Relaxed point defects in Ho2GaSe (Cmcm)

Each is one defect in a periodic cell, named by the atoms that it adds and removes. Nearby atoms may have rearranged, and its site needn't be the most stable one. Unless it was free, the lattice is the bulk crystal's, which may come from another functional.

One Se vacancy (Ga12Ho24Se11), relaxed in r2SCAN:
47
Lattice="8.408 0 -4.0009 -2.102 -11.0308 0 -6.306 11.0308 -8.0017" pbc="T T T"
Ho -0.004 1.557 -11.003
Ho 0.005 7.108 -11.002
Ga 0.011 10.144 -11
Ho 0.004 -1.435 -9.002
Ga -2.097 0.851 -9.011
Ga 2.097 0.867 -9.005
Ho -2.094 3.908 -9.02
Ho 2.11 3.91 -9.021
Se -2.087 6.767 -9.018
Se 2.096 6.771 -9.019
Ho -2.105 9.588 -8.997
Ho -2.099 -3.915 -7.011
Ho 2.104 -3.925 -7.003
Ga -2.1 -0.869 -7.001
Ga 2.103 -0.865 -7.001
Ga -6.316 -0.845 -7
Ho -4.198 1.445 -7.004
Ho -0.003 1.44 -7.01
Ho 4.207 1.434 -6.999
Se -4.177 4.248 -7.016
Se 0.006 4.244 -7.018
Se 4.203 4.242 -7.001
Ho -4.2 7.119 -7.012
Ho 4.196 -7.125 -4.98
Se 4.212 -4.269 -4.982
Se -4.2 -4.247 -5.004
Se -0.003 -4.249 -4.999
Ho -4.206 -1.439 -5.002
Ho 0.002 -1.44 -5
Ho 4.201 -1.447 -5.003
Ga 6.308 0.849 -4.995
Ga -2.103 0.87 -5.001
Ga 2.1 0.871 -5.002
Ho -2.088 3.926 -5.004
Ho 2.087 3.923 -4.996
Ho 2.103 -9.591 -3.002
Se -2.109 -6.787 -2.984
Se 2.073 -6.787 -2.986
Ho -2.104 -3.915 -2.992
Ho 2.099 -3.921 -2.991
Ga -2.101 -0.873 -3
Ga 2.106 -0.863 -3.001
Ho -0.003 1.44 -2.992
Ga -0.007 -10.163 -0.998
Ho -0.007 -7.121 -0.983
Se -0.012 -4.257 -0.985
Ho 0.007 -1.433 -1
